Relaxed surfaces of Cu2GeTeS2 (Cc)

Miller indices refer to the conventional cell with roughly a = 6.8 Å, b = 11.8 Å, c = 6.8 Å, beta = 109.4°. A slab's termination, or an adsorbate's site, needn't be the most stable one. Unless it was free, the lattice is the bulk crystal's, which may come from another functional.

A (001) slab (8 Cu, 4 Ge, 8 S and 4 Te atoms), relaxed in r2SCAN with the first 12 atoms held:
24
Lattice="6.6886 0 0 -3.3443 5.8386 0 0 0 24.7895" pbc="T T F"
Cu 1.157 2.705 10.344
Cu -2.598 4.893 10.333
Ge 4.458 1.167 10.625
S -0.086 0.985 11.245
Te -0.15 4.774 11.202
S 3.254 2.957 11.254
Cu -0.345 0.946 13.536
Cu 3.41 3.134 13.547
Ge 0.023 4.672 13.828
Te 2.103 1.065 14.405
S 2.167 4.853 14.448
S -1.182 2.881 14.457
Ge 2.188 4.663 6.84
Cu -1.155 3.239 7.84
Cu 1.812 1.03 7.908
Te 4.316 1.039 7.973
S 1.004 3.049 8.08
S -2.521 4.925 8.07
Cu -1.086 2.784 16.805
Cu 2.014 4.869 16.808
Ge 2.23 1.063 17.052
S 4.416 0.982 17.542
S 1.075 2.915 17.561
Te -2.332 4.781 17.898

A (010) slab (8 Cu, 4 Ge, 8 S and 4 Te atoms), relaxed in r2SCAN:
24
Lattice="6.6886 0 0 -2.1825 6.4057 0 0 0 24.0456" pbc="T T F"
Te 4.468 6.279 6.867
S 2.074 3.175 7.135
Ge 0.194 2.226 7.721
Cu 2.345 5.279 7.742
Cu 3.344 2.28 8.839
S 3.165 0.01 9.102
S 5.435 3.208 9.085
Cu -1.185 5.551 9.18
Te 2.051 3.188 10.946
Ge 2.21 5.814 10.88
S 4.364 6.402 11.027
Cu -0.405 2.299 11.061
S 5.455 3.2 13.019
Cu -1.497 5.502 12.985
Te 0.959 6.391 13.1
Ge 3.302 2.611 13.165
Cu -0.093 2.348 14.866
S 2.073 3.213 14.943
S 6.526 0.005 14.961
Cu 2.253 5.483 15.206
Cu 3.436 2.076 16.304
Ge -0.897 5.429 16.324
S 0.982 6.378 16.91
Te 5.559 3.077 17.179

A (110) slab (8 Cu, 4 Ge, 8 S and 4 Te atoms), relaxed in r2SCAN with the first 10 atoms held:
24
Lattice="6.7286 0 0 -1.0847 6.6798 0 0 0 24.9042" pbc="T T F"
Cu 3.807 0.813 10.814
S 4.831 6.566 10.854
Cu 4.995 4.311 11.307
S 0.355 3.504 11.794
Cu 0.45 1.237 12.208
S 2.545 0.421 12.696
Cu 1.229 4.916 13.392
Te 3.675 4.062 13.534
Ge 3.5 1.573 14.374
Te 6.065 1.023 14.549
S 4.708 5.559 7.284
Te 0.317 2.429 7.906
Cu 4.911 3.689 8.435
Ge -0.949 6.64 8.801
Te 1.63 6.103 8.878
Ge 1.535 3.693 9.851
S 3.657 2.936 10.076
Ge 4.928 5.263 15.539
S 0.405 4.701 15.574
Cu 0.753 2.576 15.915
S 2.559 1.421 16.497
Cu 1.927 5.843 16.714
Cu 3.22 3.33 17.175
S 3.916 5.307 17.557

A (11-1) slab (12 Cu, 6 Ge, 12 S and 6 Te atoms), relaxed in r2SCAN with the first 12 atoms held:
36
Lattice="6.7286 0 0 2.2397 7.5048 0 0 0 27.8388" pbc="T T F"
Te 3.675 1.149 12.084
S 4.831 4.816 12.143
Cu 1.229 1.827 12.621
Cu 2.722 5.468 12.803
S 0.407 0.037 13.807
S 1.461 3.809 13.775
Cu 6.094 4.718 14.054
Ge 4.983 0.493 14.268
Te 4.98 2.838 15.464
S 5.999 6.546 15.456
Cu 3.91 7.448 15.728
Ge 2.416 3.337 15.755
Te 6.753 3.356 7.007
S 6.088 0.971 7.224
Cu 4.14 0.866 8.216
Cu 4.968 4.635 8.246
S 3.578 2.986 8.838
S 4.834 6.813 8.799
Cu 0.411 0.261 9.106
Ge 1.423 3.481 9.255
Te 8.321 5.829 10.444
S 7.042 2.06 10.574
Cu 4.924 2.98 10.718
Ge 5.776 6.358 10.812
Te 2.597 5.643 17.031
S 1.494 1.785 17.081
Cu 6.123 2.357 17.733
Cu 6.904 6.346 17.68
S 5.868 4.472 18.597
S 4.776 0.863 18.753
Cu 2.626 1.657 19.08
Ge 3.813 5.089 19.314
Cu 7.561 4.513 19.92
S 2.707 3.525 20.434
Ge 7.673 6.943 20.372
Te 3.685 7.363 20.554
